Relaxed structures from a DFT study of N on O's site in amorphous In-Ga-Zn oxide (In:Ga:Zn = 3:1:2)

They can include metastable forms and reference structures, such as a clean host or a free molecule. Learned potentials proposed many of the starting structures, and made any amorphous part.

A periodic cell (Ga12In36NO95Zn24, charge -1), relaxed in HSE06:
168
Lattice="12.9333 0 0 0 12.9333 0 0 0 12.9333" pbc="T T T"
O 7.09 6.694 0.164
O 8.024 4.141 0.268
O 7.104 10.634 0.354
Ga 1.099 4.933 0.494
O 7.562 0.826 0.642
Zn 3.312 2.503 0.617
In 6.116 4.798 0.755
O 10.297 3.005 0.931
O 10.545 12.735 0.862
O 4.322 5.654 1
O 12.246 5.084 1.059
Zn 11.179 6.771 1.237
In 8.91 11.503 1.174
O 0.148 0.548 1.274
O 1.826 6.504 1.335
Zn 8.469 7.708 1.251
N 12.056 8.491 1.344
Ga 12.886 11.641 1.266
In 1.181 8.544 1.409
Zn 5.906 9.272 1.357
O 2.022 3.704 1.493
O 9.438 9.679 2.049
O 1.676 11.023 1.973
In 3.6 11.833 1.986
O 3.079 1 2.099
O 5.564 12.604 2.121
In 10.854 1.378 2.192
In 8.916 4.271 2.236
O 9.553 6.343 2.243
Ga 7.25 1.065 2.498
O 7.099 8.328 2.574
In 3.173 5.323 2.689
Ga 11.162 9.399 2.698
O 8.768 2.177 2.821
O 4.752 10.094 2.783
O 6.879 4.873 2.85
O 12.168 10.929 2.856
In 1.188 1.307 2.988
O 8.015 12.265 2.966
O 12.462 2.485 3.123
In 12.46 4.502 3.312
Zn 4.13 1.928 3.495
O 6.033 1.974 3.517
O 1.637 8.65 3.473
O 4.263 6.833 3.728
In 6.217 11.331 3.717
O 10.378 4.322 3.802
O 12.152 6.526 3.775
In 6.416 6.773 3.803
Zn 8.535 8.966 3.842
O 4.109 3.886 3.947
O 10.662 0.32 3.977
O 1.481 5.182 4.054
In 1.031 10.726 4.122
In 3.693 8.793 4.207
O 10.524 8.798 4.336
In 10.187 6.414 4.364
O 2.417 1.864 4.64
Zn 9.414 2.55 4.646
O 0.634 12.786 4.56
In 6.212 3.667 4.751
O 8.298 7.132 4.844
O 3.083 10.703 4.846
In 9.059 12.212 4.824
In 0.82 7.194 4.893
O 7.759 10.393 4.959
O 8.089 0.929 5.423
In 2.419 3.817 5.39
O 5.52 8.395 5.363
O 5.506 12.273 5.428
O 6.157 5.616 5.633
In 11.799 0.553 5.718
O 8.19 3.783 5.681
Zn 11.216 9.889 5.745
O 0.211 9.776 5.791
Zn 1.858 0.53 5.977
O 2.57 7.597 5.967
O 10.71 2.266 6.088
In 4.429 6.626 6.224
Ga 4.119 11.375 6.217
O 10.526 11.727 6.287
O 0.532 3.782 6.411
O 10.325 5.9 6.514
O 5.575 2.641 6.559
In 8.083 5.74 6.592
In 6.532 0.82 6.717
In 6.86 9.27 6.664
O 3.56 4.792 6.768
O 12.852 6.843 6.846
O 2.913 12.365 7.119
O 0.262 0.746 7.319
O 2.97 2.201 7.413
In 9.227 2.766 7.403
In 12.041 4.861 7.371
O 4.932 10.265 7.488
Zn 10.972 7.462 7.587
O 7.689 7.574 7.649
O 10.911 9.343 7.609
Zn 0.293 9.931 7.693
Zn 1.019 2.508 7.754
Ga 4.429 3.446 7.785
Zn 1.627 7.142 7.775
O 7.756 10.666 7.961
O 8.074 1.261 8.147
O 4.473 7.471 8.171
In 9.848 11.003 8.201
Ga 3.617 0.7 8.33
O 5.359 0.077 8.351
O 8.448 4.494 8.359
O 10.98 3.398 8.7
O 1.658 8.869 8.746
O 5.348 4.744 8.778
In 3.664 9.275 8.875
O 2.357 5.863 9.056
Zn 0.443 12.781 9.128
O 12.801 10.983 9.211
In 6.117 11.225 9.184
Ga 4.172 6.039 9.283
O 10.027 6.902 9.263
O 12.451 5.68 9.403
Ga 8.274 7.436 9.381
O 2.307 0.458 9.614
O 0.962 3.249 9.559
Zn 9.971 4.859 9.559
O 4.205 2.533 9.661
Zn 7.009 4.324 9.675
O 9.894 12.279 9.713
In 8.281 0.792 10.096
Ga 1.085 5.047 10.075
Zn 11.988 2.533 10.153
O 5.104 9.736 10.287
Zn 2.412 2.344 10.387
O 7.508 6.101 10.451
O 7.718 8.772 10.514
O 2.614 10.75 10.621
O 7.1 2.621 10.681
Zn 11.416 6.804 10.673
In 0.784 9.8 10.741
O 12.501 0.711 10.76
O 7.174 12.05 10.804
O 4.489 6.616 10.97
O 12.2 8.466 11.035
Ga 5.351 2.325 11.14
O 9.727 1.477 11.391
Zn 8.029 10.392 11.431
In 3.083 12.624 11.418
O 4.976 0.562 11.469
O 10.411 5.075 11.486
In 6.189 7.7 11.475
In 10.886 12.556 11.597
O 1.704 5.397 11.772
O 12.66 3.201 11.964
Zn 3.774 9.799 11.968
Zn 8.66 5.876 12.13
O 2.306 1.513 12.163
O 9.747 10.785 12.168
O 2.077 8.688 12.448
Zn 0.385 1.44 12.482
O 12.568 11.041 12.466
In 3.251 6.864 12.614
In 11.075 9.257 12.559
Zn 8.588 2.314 12.716
Ga 11.262 4.007 12.733
O 9.842 7.505 12.685
O 4.98 3.148 12.766
O 4.843 8.482 12.912
O 4.04 11.5 12.931
In 6.056 12.435 12.871
